Relaxed structures: CoPdGe4

One point defect at a time was put into CoPdGe4: Pd-on-Co antisite; Pd vacancy; H interstitial. The perfect cell has 24 atoms. Its lattice was held, and the atoms relaxed.

CoPdGe4 (R-3m), relaxed in PBEsol (doubtful: it relaxed to a cell whose proportions differ from the given one's by over 8%):
{"group": "R-3m", "cell": {"a": 4.056, "c": 20.36}, "sites": [["Co", "3a", 0, 0, 0], ["Ge", "6c", 0, 0, 0.1168], ["Ge", "6c", 0, 0, 0.3703], ["Pd", "3b", 0, 0, 0.5]]}

A neutral Pd-on-Co antisite in CoPdGe4 (R-3m), 24-atom cell, relaxed in r2SCAN:
{"group": "R-3m", "cell": {"a": 7.936, "c": 21.519}, "sites": [["Co", "9e", 0, 0.5, 0], ["Ge", "6c", 0, 0, 0.1174], ["Ge", "6c", 0, 0, 0.3733], ["Ge", "18h", 0.0026, 0.5013, 0.1123], ["Ge", "18h", 0.0126, 0.5063, 0.376], ["Pd", "3a", 0, 0, 0], ["Pd", "3b", 0, 0, 0.5], ["Pd", "9d", 0, 0.5, 0.5]]}

A neutral Pd-on-Co antisite in CoPdGe4 (R-3m), 24-atom cell, relaxed in PBEsol (doubtful: it relaxed to a cell whose proportions differ from the given one's by over 8%):
{"group": "R-3m", "cell": {"a": 8.112, "c": 20.36}, "sites": [["Co", "9e", 0, 0.5, 0], ["Ge", "6c", 0, 0, 0.1231], ["Ge", "6c", 0, 0, 0.3717], ["Ge", "18h", 0.0015, 0.5008, 0.1173], ["Ge", "18h", 0.0135, 0.5067, 0.3718], ["Pd", "3a", 0, 0, 0], ["Pd", "3b", 0, 0, 0.5], ["Pd", "9d", 0, 0.5, 0.5]]}

A neutral Pd vacancy in CoPdGe4 (R-3m), 24-atom cell, relaxed in r2SCAN:
23
Lattice="3.9681 -6.873 0 7.9363 0 0 3.9681 -2.291 7.1731" pbc="T T T"
Co 7.945 -6.829 0.016
Co 1.986 -3.405 0.016
Co 5.975 -3.317 0.298
Ge 1.965 -1.092 0.821
Ge 3.992 -4.575 0.878
Ge 7.92 -4.574 0.932
Ge 5.987 -1.036 0.933
Ge 11.835 -6.9 2.239
Ge 7.951 -6.953 2.446
Ge 9.881 -3.493 2.4
Ge 5.914 -3.36 2.692
Pd 9.766 -1.197 3.534
Pd 11.78 -4.77 3.603
Pd 7.945 -4.728 3.672
Ge 4.029 -2.272 4.514
Ge 5.898 -5.776 4.806
Ge 7.836 -2.304 4.76
Ge 9.908 -5.787 4.967
Ge 13.879 -8.015 6.274
Ge 9.974 -7.919 6.273
Ge 11.874 -4.544 6.327
Ge 7.968 -4.558 6.384
Co 8.004 -9.071 6.907

A neutral Pd vacancy in CoPdGe4 (R-3m), 24-atom cell, relaxed in PBEsol (doubtful: it relaxed to a cell whose proportions differ from the given one's by over 8%):
23
Lattice="4.056 -7.0253 0 8.1121 0 0 4.056 -2.3418 6.7865" pbc="T T T"
Co 8.106 -7.008 0.015
Co 2.027 -3.486 0.015
Co 6.139 -3.371 0.305
Ge 1.977 -1.119 0.723
Ge 4.086 -4.653 0.777
Ge 6.128 -1.044 0.798
Ge 8.122 -4.678 0.856
Ge 12.004 -7.021 2.222
Ge 8.095 -7.222 2.43
Ge 10.095 -3.553 2.392
Ge 6.122 -3.398 2.655
Pd 9.849 -1.213 3.339
Pd 12.103 -4.768 3.409
Pd 8.196 -4.942 3.478
Ge 4.112 -2.237 4.162
Ge 6.047 -5.899 4.425
Ge 7.926 -2.44 4.387
Ge 10.201 -5.98 4.596
Ge 14.171 -8.171 5.961
Ge 10.203 -8.08 6.02
Ge 12.155 -4.628 6.041
Ge 8.157 -4.687 6.095
Co 8.182 -9.234 6.512

A neutral H interstitial in CoPdGe4 (R-3m), 24-atom cell, relaxed in r2SCAN:
25
Lattice="3.9681 -6.873 0 7.9363 0 0 3.9681 -2.291 7.1731" pbc="T T T"
Co 5.923 -3.416 0.048
Co 3.966 -0.027 0.048
Co 4.002 -6.847 0.082
Ge 3.942 -4.551 0.841
Ge 1.993 -1.175 0.841
Ge 7.904 -4.595 0.906
Ge 5.966 -1.131 0.918
Ge 9.967 -3.404 2.235
Ge 7.998 -6.852 2.45
Ge 5.996 -3.384 2.45
Ge 11.968 -6.83 2.463
Pd 10.006 -7.963 3.642
Pd 3.976 -4.481 3.578
Pd 8.095 -4.484 3.556
Pd 2.07 -1.18 3.578
Ge 6.054 -5.663 4.509
Ge 9.963 -5.68 4.809
Ge 7.994 -2.268 4.809
Ge 4.042 -2.242 4.816
H 12.781 -6.361 6.005
Ge 13.93 -8.132 6.326
Ge 7.92 -4.585 6.297
Ge 11.822 -4.48 6.326
Ge 9.945 -7.998 6.356
Co 13.757 -5.797 6.939

A neutral H interstitial in CoPdGe4 (R-3m), 24-atom cell, relaxed in PBEsol (doubtful: it relaxed to a cell whose proportions differ from the given one's by over 8%):
25
Lattice="4.056 -7.0253 0 8.1121 0 0 4.056 -2.3418 6.7865" pbc="T T T"
Co 4.098 -6.995 0.063
Co 6.065 -3.486 0.052
Co 4.064 -0.02 0.052
Ge 4.031 -4.652 0.729
Ge 2.037 -1.199 0.729
Ge 8.071 -4.701 0.804
Ge 6.101 -1.155 0.826
Ge 10.178 -3.484 2.226
Ge 8.182 -6.997 2.424
Ge 12.233 -6.981 2.423
Ge 6.138 -3.457 2.424
Pd 4.066 -4.593 3.364
Pd 8.247 -4.599 3.392
Pd 2.106 -1.198 3.364
Pd 10.223 -8.142 3.464
Ge 6.172 -5.797 4.19
Ge 4.123 -2.297 4.444
Ge 10.195 -5.806 4.45
Ge 8.176 -2.309 4.45
H 13.053 -6.508 5.66
Ge 14.241 -8.302 6.027
Ge 8.107 -4.68 6.021
Ge 12.094 -4.582 6.027
Ge 10.164 -8.176 6.082
Co 14.066 -5.923 6.567
